Relaxed structures: F-43m BAs(111)B on P63mc CdBr2(0001) [4H polytype]

4 cells of BAs(111)B on 3 of CdBr2(0001), with [1-10] along [1-100]; the film is strained by +2.2% and +2.2% in the plane and −0.4% along its normal. The learned potential PET-MAD placed the film on the substrate, for up to three pairs of terminations. DFT then relaxed up to 6 Å on each side of the interface, with the rest of the substrate held and the rest of the film rigid, and the same atoms of each slab alone.

The interface (32 As, 32 B, 24 Br and 12 Cd atoms), relaxed in r2SCAN+rVV10:
100
Lattice="0 6.9108 0 -5.9849 -3.4554 0 0 0 60.48" pbc="T T F"
Br -3.99 2.3 6.827
Br 0 2.299 6.827
Br -1.995 5.755 6.827
Cd -5.984 1.148 8.387
Cd -1.994 1.148 8.387
Cd -3.989 4.603 8.387
Br -3.99 -0.004 9.948
Br -1.995 3.451 9.948
Br 0 6.907 9.948
Br -3.99 -2.304 13.091
Br -1.995 1.152 13.091
Br 0 4.607 13.091
Cd -1.995 -1.152 14.662
Cd -3.99 2.304 14.662
Cd 0 2.304 14.662
Br -3.99 0 16.232
Br 0 0 16.232
Br -1.995 3.455 16.232
Br -1.995 -1.152 19.397
Br -3.99 2.304 19.397
Br 0 2.304 19.397
Cd -3.99 -2.304 20.968
Cd -1.995 1.152 20.968
Cd 0 4.607 20.968
Br -3.99 0 22.538
Br 0 0 22.538
Br -1.995 3.455 22.538
Br -1.991 1.15 25.631
Br -4 4.598 25.631
Br -0.01 4.614 25.631
Cd -1.989 -1.144 27.19
Cd -4.01 2.307 27.19
Cd -0.003 2.287 27.191
Br -3.996 -0.002 28.715
Br -2.001 3.453 28.729
Br -0.006 -0.002 28.805
As -2.997 1.745 31.946
As -0.045 3.446 31.947
As -3.001 5.153 31.946
B -2.006 3.463 32.93
B -4.523 -0.901 33.205
B -2.981 -0.007 33.208
B -4.525 0.882 33.208
As -2.011 3.453 34.996
As -4.974 -1.68 35.079
As -2.074 -0.004 35.079
As -4.974 1.67 35.079
B -1.022 1.734 35.703
B -3.994 3.451 35.703
B -1.021 5.169 35.704
B -4.008 -0.005 35.878
As -4.007 -0.004 37.829
As -1.014 1.723 37.829
As -4.007 3.451 37.829
As -1.014 5.179 37.829
B -3.009 -1.732 38.504
B -0.016 -0.004 38.504
B -3.009 1.723 38.504
B -0.016 3.451 38.504
As -3.009 -1.732 40.578
As -0.017 -0.004 40.578
As -3.009 1.723 40.578
As -0.017 3.451 40.578
B -5.004 -1.732 41.253
B -2.011 -0.004 41.253
B -5.004 1.723 41.253
B -2.011 3.451 41.253
As -5.004 -1.732 43.327
As -2.012 -0.004 43.327
As -5.004 1.723 43.327
As -2.012 3.451 43.327
B -4.006 -0.004 44.002
B -1.014 1.723 44.002
B -4.006 3.451 44.002
B -1.014 5.179 44.002
As -4.007 -0.004 46.076
As -1.014 1.723 46.076
As -4.007 3.451 46.076
As -1.014 5.179 46.076
B -3.009 -1.732 46.751
B -0.016 -0.004 46.751
B -3.009 1.723 46.751
B -0.016 3.451 46.751
As -3.032 1.752 48.81
As -5.969 3.456 48.807
As -3.026 5.149 48.809
As -0.019 3.449 48.87
B -2.013 -0.007 49.204
B -5.008 -1.717 49.573
B -5.017 1.713 49.569
B -2.002 3.448 49.558
As -2.01 -0.008 51.167
As -5.012 -1.726 51.782
As -5.006 1.715 51.779
As -2.004 3.452 51.762
B -4.007 3.45 51.965
B -1.138 5.386 52.245
B -3.756 -0.002 52.266
B -1.143 1.503 52.253
As -2.026 -0.011 53.781

The strained slab of F-43m BAs(111)B alone (32 As and 32 B atoms), relaxed in r2SCAN+rVV10:
64
Lattice="0 6.9108 0 -5.9849 -3.4554 0 0 0 35.84" pbc="T T F"
As -0.046 3.444 6.944
As -3.006 5.152 6.947
As -3.002 1.739 6.95
B -2.008 3.461 7.936
B -4.528 -0.903 8.211
B -2.989 -0.012 8.218
B -4.53 0.875 8.216
As -2.016 3.449 10.003
As -4.977 -1.682 10.087
As -2.079 -0.007 10.089
As -4.976 1.665 10.088
B -1.024 1.732 10.712
B -3.998 3.448 10.713
B -1.024 5.165 10.713
B -4.011 -0.008 10.89
As -4.011 -0.008 12.839
As -1.018 1.72 12.839
As -4.011 3.448 12.839
As -1.018 5.175 12.839
B -3.013 -1.736 13.514
B -0.02 -0.008 13.514
B -3.013 1.72 13.514
B -0.02 3.448 13.514
As -3.013 -1.736 15.588
As -0.021 -0.008 15.588
As -3.013 1.72 15.588
As -0.021 3.448 15.588
B -5.008 -1.735 16.263
B -2.015 -0.008 16.263
B -5.008 1.72 16.263
B -2.015 3.448 16.263
As -5.008 -1.736 18.337
As -2.016 -0.008 18.337
As -5.008 1.72 18.337
As -2.016 3.448 18.337
B -4.01 -0.008 19.012
B -1.018 1.72 19.012
B -4.01 3.448 19.012
B -1.018 5.175 19.012
As -4.011 -0.008 21.086
As -1.018 1.72 21.086
As -4.011 3.448 21.086
As -1.018 5.175 21.086
B -3.013 -1.736 21.761
B -0.02 -0.008 21.761
B -3.013 1.72 21.761
B -0.02 3.448 21.761
As -3.036 1.749 23.82
As -5.973 3.452 23.817
As -3.03 5.145 23.819
As -0.023 3.446 23.88
B -2.017 -0.01 24.214
B -5.012 -1.72 24.584
B -5.021 1.71 24.579
B -2.006 3.444 24.569
As -2.014 -0.011 26.178
As -5.016 -1.729 26.793
As -5.01 1.712 26.789
As -2.008 3.449 26.772
B -4.011 3.446 26.975
B -3.76 -0.006 27.276
B -1.148 1.5 27.264
B -1.142 5.383 27.255
As -2.03 -0.015 28.791

The interface (32 As, 32 B, 24 Br and 12 Cd atoms), relaxed in r2SCAN+rVV10:
100
Lattice="0 6.9108 0 -5.9849 -3.4554 0 0 0 60.48" pbc="T T F"
Br -3.99 2.3 7.786
Br 0 2.299 7.786
Br -1.995 5.755 7.786
Cd -5.984 1.148 9.347
Cd -1.994 1.148 9.347
Cd -3.989 4.603 9.347
Br -3.99 -0.004 10.908
Br -1.995 3.451 10.908
Br 0 6.907 10.908
Br -3.99 -2.304 14.05
Br -1.995 1.152 14.05
Br 0 4.607 14.05
Cd -1.995 -1.152 15.621
Cd -3.99 2.304 15.621
Cd 0 2.304 15.621
Br -3.99 0 17.191
Br 0 0 17.191
Br -1.995 3.455 17.191
Br -1.995 -1.152 20.357
Br -3.99 2.304 20.357
Br 0 2.304 20.357
Cd -3.99 -2.304 21.927
Cd -1.995 1.152 21.927
Cd 0 4.607 21.927
Br -3.99 0 23.498
Br 0 0 23.498
Br -1.995 3.455 23.498
Br -5.939 -1.199 26.596
Br -2.06 -1.161 26.595
Br -3.967 2.369 26.596
Cd -3.991 0.08 28.141
Cd -1.925 3.423 28.139
Cd -0.064 6.872 28.139
Br -5.984 1.155 29.699
Br -1.992 1.154 29.751
Br -3.986 4.609 29.805
B -3.974 4.606 32.041
As -5.811 -2.306 33.234
As -3.053 -0.713 33.233
As -5.965 1.15 33.2
As -3.051 3.013 33.232
B -1.977 1.15 33.591
B -4.997 -0.53 34.027
B -4.995 2.83 34.027
B -1.921 4.606 34.025
As -1.976 1.15 35.889
As -4.971 -0.575 36.055
As -4.97 2.874 36.054
As -1.972 4.606 36.053
B -3.966 1.15 36.678
B -0.981 2.875 36.678
B -3.971 4.606 36.71
B -0.98 6.337 36.678
As -3.971 1.15 38.758
As -0.978 2.878 38.758
As -3.971 4.605 38.758
As -0.978 6.333 38.758
B -5.965 -2.305 39.433
B -2.973 -0.578 39.433
B -5.965 1.15 39.433
B -2.973 2.878 39.433
As -5.966 -2.305 41.507
As -2.973 -0.578 41.507
As -5.966 1.15 41.507
As -2.973 2.878 41.507
B -4.968 -0.578 42.182
B -1.975 1.15 42.182
B -4.968 2.878 42.182
B -1.975 4.606 42.182
As -4.968 -0.578 44.256
As -1.976 1.15 44.256
As -4.968 2.878 44.256
As -1.976 4.605 44.256
B -3.97 1.15 44.931
B -0.978 2.878 44.931
B -3.97 4.606 44.931
B -0.978 6.333 44.931
As -3.971 1.15 47.005
As -0.978 2.878 47.005
As -3.971 4.605 47.005
As -0.978 6.333 47.005
B -5.965 -2.305 47.68
B -2.973 -0.578 47.68
B -5.965 1.15 47.68
B -2.973 2.878 47.68
As -5.97 -2.309 49.743
As -2.972 -0.576 49.743
As -5.967 1.153 49.743
As -2.975 2.879 49.747
B -4.971 -0.58 50.377
B -1.976 1.145 50.431
B -4.975 2.877 50.433
B -1.974 4.611 50.429
As -4.974 -0.578 52.516
As -1.928 1.062 52.587
As -5.084 2.879 52.588
As -1.927 4.697 52.584
B -3.931 1.228 52.71
B -1.071 2.879 52.709
B -3.931 4.529 52.712

The strained slab of F-43m BAs(111)B alone (32 As and 32 B atoms), relaxed in r2SCAN+rVV10:
64
Lattice="0 6.9108 0 -5.9849 -3.4554 0 0 0 33.6" pbc="T T F"
B -4.97 -0.582 6.694
As -2.974 2.874 7.171
As -5.945 -2.271 7.413
As -3.018 -0.581 7.413
As -5.945 1.109 7.412
B -2.03 1.24 8.043
B -4.862 2.875 8.043
B -2.03 4.509 8.043
B -4.968 -0.58 8.407
As -1.977 1.147 10.151
As -4.968 2.874 10.152
As -1.977 4.602 10.151
As -4.969 -0.581 10.351
B -0.979 6.33 10.848
B -3.959 1.169 10.881
B -1.004 2.874 10.881
B -3.959 4.58 10.881
As -3.972 1.147 12.946
As -0.979 2.874 12.946
As -3.972 4.602 12.946
As -0.979 6.33 12.946
B -5.966 -2.309 13.621
B -2.974 -0.581 13.621
B -5.966 1.147 13.621
B -2.974 2.875 13.621
As -5.966 -2.309 15.695
As -2.974 -0.581 15.695
As -5.966 1.147 15.695
As -2.974 2.874 15.695
B -4.969 -0.581 16.37
B -1.976 1.147 16.37
B -4.969 2.875 16.37
B -1.976 4.602 16.37
As -4.969 -0.581 18.444
As -1.977 1.147 18.444
As -4.969 2.874 18.444
As -1.977 4.602 18.444
B -3.971 1.147 19.119
B -0.979 2.874 19.119
B -3.971 4.602 19.119
B -0.979 6.33 19.119
As -3.972 1.147 21.193
As -0.979 2.874 21.193
As -3.972 4.602 21.193
As -0.979 6.33 21.193
B -5.966 -2.309 21.868
B -2.974 -0.581 21.868
B -5.966 1.147 21.868
B -2.974 2.875 21.868
As -5.971 -2.313 23.931
As -2.973 -0.579 23.931
As -5.968 1.15 23.93
As -2.976 2.876 23.935
B -4.971 -0.583 24.564
B -1.976 1.142 24.619
B -4.976 2.873 24.62
B -1.975 4.607 24.616
As -4.975 -0.581 26.704
As -1.929 1.058 26.774
As -5.085 2.876 26.775
As -1.928 4.694 26.771
B -3.932 1.225 26.897
B -1.072 2.876 26.897
B -3.932 4.525 26.9
